Relaxed structures from a DFT study of the reaction SiH2(g) + Cl* → SiH2Cl* (insertion in a surface bond) at a surface Ge atom on Cl-covered Ge(110)

They can include metastable forms and reference structures, such as a clean host or a free molecule. Learned potentials proposed many of the starting structures, and made any amorphous part.

A slab (Cl12Ge60H14Si), relaxed in r2SCAN+rVV10 with the first 24 atoms held:
87
Lattice="12.0007 0 0 0 11.3144 0 0 0 27.5" pbc="T T F"
H 0 0.889 6
H 4 0.889 6
H 8.001 0.889 6
H 2 3.354 6
H 6 3.354 6
H 10.001 3.354 6
H 0 6.546 6
H 4 6.546 6
H 8.001 6.546 6
H 2 9.011 6
H 6 9.011 6
H 10.001 9.011 6
Ge 0 0 7.257
Ge 4 0 7.257
Ge 8.001 0 7.257
Ge 2 4.243 7.257
Ge 6 4.243 7.257
Ge 10.001 4.243 7.257
Ge 0 5.657 7.257
Ge 4 5.657 7.257
Ge 8.001 5.657 7.257
Ge 2 9.9 7.257
Ge 6 9.9 7.257
Ge 10.001 9.9 7.257
Ge 0.004 1.422 9.232
Ge 4.007 1.417 9.231
Ge 2.009 2.824 9.235
Ge 6.008 2.82 9.224
Ge 9.992 2.821 9.239
Ge 7.991 7.075 9.242
Ge 11.994 7.083 9.218
Ge 2.007 8.473 9.214
Ge 9.993 8.481 9.216
Ge 7.999 1.395 9.264
Ge 4.009 7.062 9.258
Ge 5.993 8.501 9.26
Ge 0.01 0.002 11.217
Ge 3.982 0.031 11.24
Ge 2.012 4.239 11.226
Ge 6.008 4.221 11.212
Ge 9.988 4.238 11.234
Ge 0.007 5.621 11.17
Ge 7.988 5.658 11.236
Ge 2.012 9.905 11.178
Ge 10.019 9.895 11.195
Ge 4.015 5.645 11.267
Ge 5.977 9.905 11.284
Ge 8.009 11.293 11.285
Ge 2.048 8.431 13.108
Ge 10.044 8.421 13.132
Ge 0.018 1.462 13.185
Ge 3.923 1.504 13.211
Ge 6.01 2.773 13.178
Ge 10 2.827 13.241
Ge 0.058 7.039 13.169
Ge 7.994 7.118 13.21
Ge 8.019 1.388 13.308
Ge 1.926 2.976 13.315
Ge 3.999 6.986 13.332
Ge 5.957 8.468 13.287
Ge 0.305 5.35 14.9
Ge 1.996 9.879 15.029
Ge 3.939 0.006 15.135
Ge 6.007 4.257 15.077
Ge 7.996 5.635 15.134
Ge 10.077 9.843 15.076
Ge 0.025 11.267 15.092
Ge 10.083 4.396 15.151
Ge 5.957 9.977 15.234
Ge 3.864 5.401 15.259
Ge 8.061 11.179 15.271
Ge 2.005 3.807 15.752
Cl 1.931 8.636 16.788
Cl 10.368 8.584 16.805
Cl 6.24 3.086 16.872
Cl 0.125 0.864 17.042
Cl 3.682 0.98 17.048
Cl 10.045 3.422 17.075
Cl 7.847 6.485 17.102
Cl 5.765 9.105 17.186
Cl 8.292 0.551 17.298
Cl 4.11 6.205 17.266
Cl 0.209 6.139 18.355
Cl 1.557 3.232 19.332
Si 0.249 4.714 19.831
H 10.902 4.146 19.975
H 0.731 5.375 21.055

A slab (Cl12Ge60H14Si), relaxed in r2SCAN+rVV10 with the first 24 atoms held:
87
Lattice="12.0007 0 0 0 11.3144 0 0 0 27.5" pbc="T T F"
H 0 0.889 6
H 4 0.889 6
H 8.001 0.889 6
H 2 3.354 6
H 6 3.354 6
H 10.001 3.354 6
H 0 6.546 6
H 4 6.546 6
H 8.001 6.546 6
H 2 9.011 6
H 6 9.011 6
H 10.001 9.011 6
Ge 0 0 7.257
Ge 4 0 7.257
Ge 8.001 0 7.257
Ge 2 4.243 7.257
Ge 6 4.243 7.257
Ge 10.001 4.243 7.257
Ge 0 5.657 7.257
Ge 4 5.657 7.257
Ge 8.001 5.657 7.257
Ge 2 9.9 7.257
Ge 6 9.9 7.257
Ge 10.001 9.9 7.257
Ge 4.009 1.42 9.214
Ge 7.997 1.404 9.239
Ge 11.992 1.411 9.223
Ge 1.997 2.814 9.221
Ge 4.003 7.089 9.223
Ge 8.005 7.083 9.221
Ge 11.994 7.093 9.219
Ge 6.008 2.837 9.25
Ge 9.994 2.835 9.263
Ge 2.002 8.49 9.255
Ge 6.007 8.491 9.253
Ge 9.993 8.498 9.257
Ge 1.999 4.3 11.16
Ge 6.017 4.259 11.244
Ge 4.019 5.669 11.203
Ge 7.994 5.7 11.216
Ge 11.984 5.682 11.203
Ge 4.012 11.308 11.182
Ge 7.994 11.302 11.238
Ge 11.998 11.281 11.187
Ge 9.983 4.269 11.265
Ge 2.018 9.885 11.281
Ge 5.988 9.874 11.284
Ge 9.994 9.877 11.296
Ge 4.063 1.516 13.062
Ge 7.952 1.494 13.15
Ge 11.989 1.463 13.087
Ge 2.006 2.822 13.116
Ge 0.016 7.092 13.197
Ge 7.981 7.07 13.24
Ge 9.991 2.837 13.269
Ge 6.009 2.976 13.324
Ge 3.985 6.968 13.268
Ge 5.965 8.45 13.323
Ge 2.037 8.45 13.317
Ge 9.988 8.482 13.354
Ge 2.081 4.376 14.947
Ge 3.987 0.117 15.018
Ge 0.04 0.085 15.057
Ge 7.967 0.061 15.104
Ge 7.801 5.545 15.121
Ge 0 5.589 15.134
Ge 9.922 4.358 15.22
Ge 4.251 5.431 15.239
Ge 2.022 10.034 15.211
Ge 5.96 10.032 15.234
Ge 10.01 10.076 15.273
Ge 6.086 3.837 15.684
Cl 0.266 1.489 16.692
Cl 3.904 1.504 16.701
Cl 7.943 6.881 16.828
Cl 7.862 1.229 16.919
Cl 3.959 6.769 16.91
Cl 0.075 6.851 16.868
Cl 9.959 3.743 17.297
Cl 2.056 9.485 17.296
Cl 5.885 9.461 17.308
Cl 10.045 9.466 17.338
Cl 1.77 4.172 18.401
Cl 4.977 3.786 19.286
H 2.896 1.82 19.623
Si 3.053 3.278 19.732
H 2.724 3.803 21.067

A slab (Cl12Ge60H14Si), relaxed in r2SCAN+rVV10 with the first 24 atoms held:
87
Lattice="12.0007 0 0 0 11.3144 0 0 0 27.5" pbc="T T F"
H 0 0.889 6
H 4 0.889 6
H 8.001 0.889 6
H 2 3.354 6
H 6 3.354 6
H 10.001 3.354 6
H 0 6.546 6
H 4 6.546 6
H 8.001 6.546 6
H 2 9.011 6
H 6 9.011 6
H 10.001 9.011 6
Ge 0 0 7.257
Ge 4 0 7.257
Ge 8.001 0 7.257
Ge 2 4.243 7.257
Ge 6 4.243 7.257
Ge 10.001 4.243 7.257
Ge 0 5.657 7.257
Ge 4 5.657 7.257
Ge 8.001 5.657 7.257
Ge 2 9.9 7.257
Ge 6 9.9 7.257
Ge 10.001 9.9 7.257
Ge 1.999 2.815 9.21
Ge 5.999 2.823 9.228
Ge 9.999 2.815 9.212
Ge 2.002 8.475 9.213
Ge 6 8.475 9.211
Ge 10 8.488 9.231
Ge -0.001 1.407 9.255
Ge 4.002 1.409 9.256
Ge 7.996 1.408 9.255
Ge 4.002 7.066 9.257
Ge 8.001 7.068 9.255
Ge 11.999 7.07 9.254
Ge 2.004 4.247 11.165
Ge 5.993 4.241 11.208
Ge 10 4.244 11.172
Ge 2.005 9.9 11.178
Ge 5.994 9.892 11.182
Ge 10.002 9.916 11.21
Ge 0.014 0.004 11.279
Ge 7.999 5.646 11.262
Ge -0.001 5.651 11.262
Ge 3.997 5.653 11.271
Ge 4.002 11.311 11.274
Ge 7.986 11.311 11.271
Ge 10.004 2.784 13.102
Ge 2.036 2.861 13.144
Ge 1.999 8.448 13.116
Ge 5.989 8.42 13.11
Ge 5.98 2.843 13.2
Ge 9.998 8.462 13.157
Ge 4.001 1.421 13.3
Ge 7.979 1.443 13.275
Ge 0.035 1.462 13.281
Ge 3.983 7.045 13.311
Ge 8.007 7.063 13.281
Ge 11.995 7.072 13.282
Ge 10.007 4.205 15.026
Ge 1.97 9.901 15.029
Ge 6.006 9.879 15.014
Ge 2.083 4.305 15.082
Ge 5.909 4.322 15.125
Ge 10.002 9.918 15.081
Ge 0.006 5.536 15.222
Ge 8.007 5.531 15.225
Ge 7.988 11.238 15.213
Ge 11.996 11.266 15.235
Ge 3.995 11.194 15.254
Ge 3.99 5.778 15.443
Cl 1.966 2.785 16.608
Cl 10.013 2.909 16.739
Cl 1.844 8.57 16.724
Cl 6.148 8.552 16.728
Cl 5.886 3.074 16.887
Cl 10.014 8.72 16.857
Cl 7.9 0.471 17.294
Cl 8.204 6.069 17.31
Cl 11.926 6.05 17.317
Cl 0.004 0.384 17.35
Cl 4.037 0.354 17.357
Si 4.232 6.327 17.824
H 5.633 5.977 18.106
H 3.878 7.698 18.197
Cl 3.033 5.056 18.879

A slab (Cl12Ge60H14Si), relaxed in r2SCAN+rVV10 with the first 24 atoms held:
87
Lattice="12.0007 0 0 0 11.3144 0 0 0 27.5" pbc="T T F"
H 0 0.889 6
H 4 0.889 6
H 8.001 0.889 6
H 2 3.354 6
H 6 3.354 6
H 10.001 3.354 6
H 0 6.546 6
H 4 6.546 6
H 8.001 6.546 6
H 2 9.011 6
H 6 9.011 6
H 10.001 9.011 6
Ge 0 0 7.257
Ge 4 0 7.257
Ge 8.001 0 7.257
Ge 2 4.243 7.257
Ge 6 4.243 7.257
Ge 10.001 4.243 7.257
Ge 0 5.657 7.257
Ge 4 5.657 7.257
Ge 8.001 5.657 7.257
Ge 2 9.9 7.257
Ge 6 9.9 7.257
Ge 10.001 9.9 7.257
Ge 4.004 1.422 9.231
Ge 8.007 1.417 9.231
Ge 1.992 2.821 9.24
Ge 6.01 2.824 9.236
Ge 10.009 2.82 9.225
Ge 3.994 7.084 9.217
Ge 11.991 7.076 9.241
Ge 1.993 8.482 9.217
Ge 6.008 8.474 9.215
Ge -0.001 1.396 9.263
Ge 8.009 7.062 9.259
Ge 9.993 8.502 9.261
Ge 4.01 0.004 11.218
Ge 7.981 0.034 11.242
Ge 1.987 4.238 11.236
Ge 6.01 4.238 11.228
Ge 10.008 4.22 11.214
Ge 4.007 5.621 11.166
Ge 11.989 5.658 11.233
Ge 2.02 9.895 11.196
Ge 6.013 9.906 11.178
Ge 8.015 5.646 11.268
Ge 9.978 9.91 11.286
Ge 0.011 11.295 11.284
Ge 2.044 8.421 13.133
Ge 6.047 8.433 13.108
Ge 4.017 1.464 13.186
Ge 7.921 1.507 13.215
Ge 2.001 2.831 13.247
Ge 10.01 2.773 13.18
Ge 4.059 7.04 13.163
Ge 11.995 7.119 13.206
Ge 0.021 1.39 13.309
Ge 5.923 2.981 13.32
Ge 8.003 6.995 13.328
Ge 9.961 8.473 13.289
Ge 4.314 5.362 14.903
Ge 5.993 9.88 15.031
Ge 7.936 0.008 15.138
Ge 10.011 4.262 15.075
Ge -0.001 5.638 15.13
Ge 2.076 9.841 15.079
Ge 4.022 11.268 15.091
Ge 2.091 4.405 15.157
Ge 7.87 5.409 15.246
Ge 9.957 9.982 15.239
Ge 0.062 11.181 15.271
Ge 6.015 3.821 15.756
Cl 2.365 8.586 16.811
Cl 5.919 8.635 16.788
Cl 10.231 3.098 16.876
Cl 4.115 0.87 17.037
Cl 7.68 0.982 17.05
Cl 2.049 3.444 17.087
Cl 11.838 6.506 17.089
Cl 9.759 9.121 17.195
Cl 0.298 0.57 17.291
Cl 8.108 6.21 17.256
Cl 4.261 6.108 18.379
Cl 5.505 3.167 19.392
Si 4.241 4.695 19.866
H 2.874 4.172 20.003
H 4.733 5.353 21.087

A slab (Cl12Ge60H14Si), relaxed in r2SCAN+rVV10 with the first 24 atoms held:
87
Lattice="12.0007 0 0 0 11.3144 0 0 0 27.5" pbc="T T F"
H 0 0.889 6
H 4 0.889 6
H 8.001 0.889 6
H 2 3.354 6
H 6 3.354 6
H 10.001 3.354 6
H 0 6.546 6
H 4 6.546 6
H 8.001 6.546 6
H 2 9.011 6
H 6 9.011 6
H 10.001 9.011 6
Ge 0 0 7.257
Ge 4 0 7.257
Ge 8.001 0 7.257
Ge 2 4.243 7.257
Ge 6 4.243 7.257
Ge 10.001 4.243 7.257
Ge 0 5.657 7.257
Ge 4 5.657 7.257
Ge 8.001 5.657 7.257
Ge 2 9.9 7.257
Ge 6 9.9 7.257
Ge 10.001 9.9 7.257
Ge 4 1.411 9.249
Ge 1.999 2.82 9.22
Ge 5.999 2.821 9.22
Ge 9.999 2.821 9.221
Ge 1.999 8.478 9.219
Ge 6 8.479 9.221
Ge 10 8.479 9.22
Ge 7.999 1.412 9.251
Ge 11.999 1.41 9.253
Ge -0.001 7.068 9.251
Ge 4 7.068 9.252
Ge 8 7.068 9.253
Ge 1.997 4.246 11.192
Ge 6 4.242 11.193
Ge 9.998 4.242 11.194
Ge 2 9.904 11.188
Ge 6.001 9.903 11.192
Ge 9.998 9.908 11.187
Ge 7.999 -0.001 11.261
Ge 4 5.651 11.261
Ge 7.999 5.65 11.261
Ge 11.997 5.652 11.259
Ge 0 11.313 11.265
Ge 3.999 11.31 11.256
Ge 1.999 2.804 13.148
Ge 5.999 2.805 13.149
Ge 1.998 8.466 13.14
Ge 5.998 8.465 13.147
Ge 9.991 8.467 13.135
Ge 9.999 2.806 13.153
Ge 4 1.422 13.265
Ge 7.998 1.422 13.276
Ge 11.997 1.422 13.283
Ge 3.998 7.084 13.268
Ge 7.997 7.08 13.269
Ge 11.994 7.093 13.257
Ge 2.012 4.299 15.042
Ge 6.02 4.242 15.084
Ge 10.013 4.248 15.083
Ge 1.997 9.902 15.071
Ge 5.991 9.904 15.079
Ge 9.99 9.898 15.069
Ge 4.032 5.594 15.247
Ge 8.013 5.584 15.231
Ge 11.999 5.607 15.225
Ge 3.993 11.24 15.218
Ge 7.993 11.235 15.232
Ge 11.991 11.224 15.235
Cl 1.851 2.97 16.782
Cl 10.018 3.03 16.843
Cl 2.026 8.671 16.824
Cl 5.961 8.676 16.835
Cl 9.999 8.658 16.816
Cl 5.99 3.048 16.856
Cl 11.984 0.437 17.321
Cl 3.974 0.531 17.281
Cl 7.997 0.48 17.306
Cl 0.024 6.121 17.31
Cl 3.984 6.093 17.337
Cl 7.989 6.135 17.308
Si 2.68 3.367 19.12
H 1.64 4.461 19.274
H 1.67 2.254 19.373

A slab (Cl12Ge60H14Si), relaxed in r2SCAN+rVV10 with the first 24 atoms held:
87
Lattice="12.0007 0 0 0 11.3144 0 0 0 27.5" pbc="T T F"
H 0 0.889 6
H 4 0.889 6
H 8.001 0.889 6
H 2 3.354 6
H 6 3.354 6
H 10.001 3.354 6
H 0 6.546 6
H 4 6.546 6
H 8.001 6.546 6
H 2 9.011 6
H 6 9.011 6
H 10.001 9.011 6
Ge 0 0 7.257
Ge 4 0 7.257
Ge 8.001 0 7.257
Ge 2 4.243 7.257
Ge 6 4.243 7.257
Ge 10.001 4.243 7.257
Ge 0 5.657 7.257
Ge 4 5.657 7.257
Ge 8.001 5.657 7.257
Ge 2 9.9 7.257
Ge 6 9.9 7.257
Ge 10.001 9.9 7.257
Ge 3.999 1.422 9.22
Ge 8.001 1.419 9.222
Ge 11.998 1.409 9.233
Ge 1.995 2.829 9.249
Ge 6.001 2.828 9.237
Ge 3.996 7.079 9.225
Ge 8.005 7.079 9.223
Ge 11.998 7.082 9.221
Ge 2.001 8.489 9.249
Ge 6 8.485 9.247
Ge 9.998 8.49 9.25
Ge 10.002 2.831 9.254
Ge 8.003 0.007 11.207
Ge 5.999 4.245 11.222
Ge 1.998 4.255 11.246
Ge 4.006 5.658 11.198
Ge 7.993 5.655 11.191
Ge 11.997 5.662 11.194
Ge 4.004 11.307 11.2
Ge 11.992 11.288 11.213
Ge 9.998 4.249 11.26
Ge 2.008 9.894 11.269
Ge 6.008 9.903 11.254
Ge 9.982 9.886 11.274
Ge 11.991 1.441 13.149
Ge 4.048 1.539 13.101
Ge 7.961 1.502 13.124
Ge 4.028 7.007 13.226
Ge 7.975 6.996 13.217
Ge 11.992 7.096 13.161
Ge 6.004 8.426 13.228
Ge 1.984 2.829 13.254
Ge 10 2.838 13.284
Ge 6.019 2.972 13.306
Ge 2.036 8.422 13.257
Ge 9.954 8.43 13.274
Ge 4.01 11.226 14.885
Ge 7.987 0.056 15.061
Ge 4.218 5.485 15.122
Ge 7.792 5.487 15.126
Ge 0.009 5.646 15.083
Ge 11.953 11.295 15.076
Ge 2.06 4.368 15.166
Ge 9.953 4.378 15.218
Ge 6.04 9.945 15.17
Ge 1.968 9.97 15.184
Ge 9.949 9.957 15.209
Ge 6.009 3.864 15.631
Cl 7.91 6.798 16.85
Cl 0.074 6.9 16.833
Cl 11.946 1.101 16.909
Cl 4.259 1.215 16.945
Cl 7.922 1.201 16.892
Cl 4.03 6.748 16.88
Cl 2.012 3.638 17.222
Cl 10.028 3.734 17.283
Cl 2.143 9.449 17.289
Cl 5.952 9.408 17.26
Cl 9.926 9.375 17.282
H 2.024 0.775 18.793
Si 3.482 0.666 18.872
H 4.074 10.686 19.216
Cl 4.257 2.131 20.034
